Relaxed surfaces of MgZn7O8 (P3m1)

Miller indices refer to the conventional cell with roughly a = 6.5 Å, c = 5.2 Å. A slab's termination, or an adsorbate's site, needn't be the most stable one. Unless it was free, the lattice is the bulk crystal's, which may come from another functional.

A (10-10) slab (2 Mg, 16 O and 14 Zn atoms), relaxed in r2SCAN with the first 16 atoms held:
32
Lattice="5.1993 0 0 0 6.4777 0 0 0 23.6747" pbc="T T F"
Zn 2.596 0 9.966
O 4.577 0 9.966
Zn 2.605 3.239 9.967
O 4.582 3.239 9.956
O 1.976 1.62 10.901
Zn 5.191 1.627 10.905
O 1.976 4.857 10.901
Zn 5.191 4.851 10.905
Zn 2.605 1.621 12.77
O 4.582 1.611 12.775
Zn 2.605 4.857 12.77
O 4.582 4.867 12.775
Mg 0.002 0 13.706
O 1.974 0 13.706
O 1.976 3.239 13.705
Zn 5.191 3.239 13.697
O 4.578 1.633 7.202
O 4.578 4.845 7.202
Zn 2.761 1.613 7.451
Zn 2.761 4.865 7.451
Zn 5.158 0 7.989
Mg 5.197 3.239 8.033
O 1.941 0 8.071
O 1.952 3.239 8.072
O 4.58 0 15.593
O 4.564 3.239 15.612
Zn 2.595 0 15.659
Zn 2.582 3.239 15.658
Zn 0.173 1.62 16.243
Zn 0.173 4.857 16.243
O 1.999 1.618 16.494
O 1.999 4.86 16.494

A (11-20) slab (4 Mg, 32 O and 28 Zn atoms), relaxed in r2SCAN:
64
Lattice="5.1993 0 0 0 11.2197 0 0 0 27.2896" pbc="T T F"
O 1.955 8.377 7.128
O 4.556 10.286 7.163
Zn 0.126 8.605 7.36
Zn 2.733 10.055 7.387
Zn 2.574 7.345 8.641
O 1.954 0.025 8.729
Mg 5.19 0.112 8.663
O 4.551 7.446 8.727
O 1.959 5.55 8.831
O 4.555 1.907 8.853
Zn 2.73 1.742 9.104
Zn 0.127 5.731 9.075
O 1.961 8.396 10.321
O 4.571 10.318 10.31
Zn 5.176 2.82 10.403
Zn 2.594 4.676 10.412
Zn 5.177 8.456 10.379
Zn 2.591 10.247 10.383
O 1.949 2.809 10.483
O 4.562 4.695 10.487
Zn 5.168 0.019 11.946
Zn 2.58 7.47 11.946
O 1.96 0.006 11.97
O 4.565 7.476 11.97
Zn 2.584 1.877 12.116
O 4.56 1.892 12.077
O 1.956 5.602 12.072
Mg 5.185 5.615 12.109
O 1.956 8.419 13.571
Zn 5.171 8.431 13.588
Zn 2.584 10.288 13.597
O 4.562 10.3 13.576
O 1.956 2.809 13.718
Zn 5.171 2.821 13.702
Zn 2.584 4.678 13.692
O 4.562 4.691 13.713
Mg 5.185 0.005 15.181
Zn 2.584 7.487 15.174
O 4.56 7.502 15.213
O 1.956 11.212 15.217
Zn 2.58 1.86 15.343
O 4.565 1.866 15.32
O 1.96 5.616 15.32
Zn 5.168 5.629 15.343
O 1.949 8.419 16.806
O 4.562 10.305 16.803
Zn 5.177 2.846 16.91
Zn 2.591 4.637 16.907
Zn 5.176 8.43 16.886
Zn 2.594 10.286 16.878
O 1.961 2.786 16.968
O 4.571 4.708 16.98
Zn 0.127 0.121 18.214
Zn 2.73 7.352 18.186
O 4.555 7.517 18.437
O 1.959 11.16 18.458
Zn 2.574 1.735 18.648
O 4.551 1.836 18.563
O 1.954 5.635 18.56
Mg 5.19 5.722 18.627
Zn 0.126 2.995 19.93
Zn 2.733 4.445 19.902
O 4.556 4.677 20.127
O 1.955 2.767 20.162

A (10-10) slab (2 Mg, 16 O and 14 Zn atoms), relaxed in r2SCAN with the first 16 atoms held:
32
Lattice="5.1993 0 0 0 6.4777 0 0 0 23.6792" pbc="T T F"
Zn 2.605 1.618 9.974
O 4.582 1.628 9.979
Zn 2.605 4.86 9.974
O 4.582 4.85 9.979
O 1.976 0 10.908
Zn 5.191 0 10.901
Mg 0.002 3.239 10.909
O 1.974 3.239 10.909
Zn 2.596 0 12.779
O 4.577 0 12.779
Zn 2.605 3.239 12.781
O 4.582 3.239 12.77
O 1.976 1.62 13.715
Zn 5.191 1.627 13.718
O 1.976 4.857 13.715
Zn 5.191 4.851 13.718
O 4.588 0 7.183
O 4.59 3.239 7.194
Zn 2.766 0 7.454
Zn 2.767 3.239 7.456
Zn 5.176 1.615 8.022
Zn 5.176 4.863 8.022
O 1.957 1.619 8.077
O 1.957 4.859 8.077
O 4.569 1.605 15.619
O 4.569 4.872 15.619
Zn 2.579 1.61 15.664
Zn 2.579 4.868 15.664
Zn 0.173 3.239 16.175
Mg 0.107 0 16.364
O 1.978 0 16.501
O 1.991 3.239 16.499

A (21-30) slab (5 Mg, 40 O and 35 Zn atoms), relaxed in r2SCAN with the first 32 atoms held:
80
Lattice="5.1993 0 0 0 17.1383 0 0 0 24.2223" pbc="T T F"
Zn 2.605 0.612 10.343
O 4.582 0.615 10.333
Zn 2.605 9.183 10.341
O 4.582 9.172 10.344
Mg 0.002 7.345 10.695
O 1.974 7.345 10.695
O 1.976 15.915 10.696
Zn 5.191 15.92 10.701
Zn 2.596 3.672 11.402
O 4.577 3.672 11.402
Zn 2.605 12.241 11.401
O 4.582 12.248 11.409
Zn 5.191 10.408 11.747
O 1.976 1.835 11.755
Zn 5.191 1.828 11.757
O 1.976 10.406 11.754
Zn 2.605 6.732 12.464
O 4.582 6.736 12.453
Zn 2.605 15.304 12.462
O 4.582 15.293 12.464
O 1.976 4.897 12.816
Zn 5.191 4.902 12.822
Mg 0.002 13.466 12.815
O 1.974 13.466 12.815
Zn 2.605 1.223 13.521
O 4.582 1.23 13.529
Zn 2.596 9.793 13.522
O 4.577 9.793 13.522
Zn 5.191 7.949 13.877
O 1.976 7.956 13.876
O 1.976 16.527 13.875
Zn 5.191 16.529 13.868
O 4.56 8.551 7.154
O 4.557 17.101 7.202
Zn 2.731 8.37 7.414
Zn 2.729 16.92 7.429
O 1.959 6.669 7.519
O 1.951 15.223 7.53
Zn 0.123 6.93 7.693
Zn 0.115 15.475 7.712
O 4.561 3.055 8.25
O 4.567 11.633 8.22
O 1.954 1.207 8.529
Mg 5.186 1.261 8.494
Zn 2.734 2.964 8.49
O 1.955 9.772 8.525
Zn 5.168 9.836 8.479
Zn 2.735 11.522 8.479
Zn 2.602 6.092 9.258
O 4.573 6.123 9.29
Zn 2.59 14.649 9.269
O 4.561 14.663 9.306
O 1.951 4.277 9.638
Zn 5.173 4.27 9.581
O 1.954 12.829 9.633
Zn 5.18 12.811 9.596
Zn 2.591 4.311 14.625
O 4.562 4.287 14.583
Zn 2.6 12.88 14.622
O 4.571 12.87 14.573
O 1.964 2.46 14.93
O 1.96 11.041 14.912
Mg 0 2.48 14.95
Zn 5.185 11.042 14.978
Zn 0.137 5.622 15.699
Zn 2.573 7.313 15.736
O 4.567 7.368 15.709
Zn 2.574 15.85 15.738
O 4.558 15.908 15.685
Zn 0.139 14.157 15.754
O 1.968 5.508 15.982
O 1.974 14.055 16
Zn 2.726 1.592 16.492
Zn 2.723 10.202 16.476
O 4.559 1.847 16.66
O 4.56 10.425 16.688
Zn 0.132 0.159 16.817
Mg 0.086 8.701 16.932
O 1.961 8.595 17.055
O 1.963 17.123 17.07
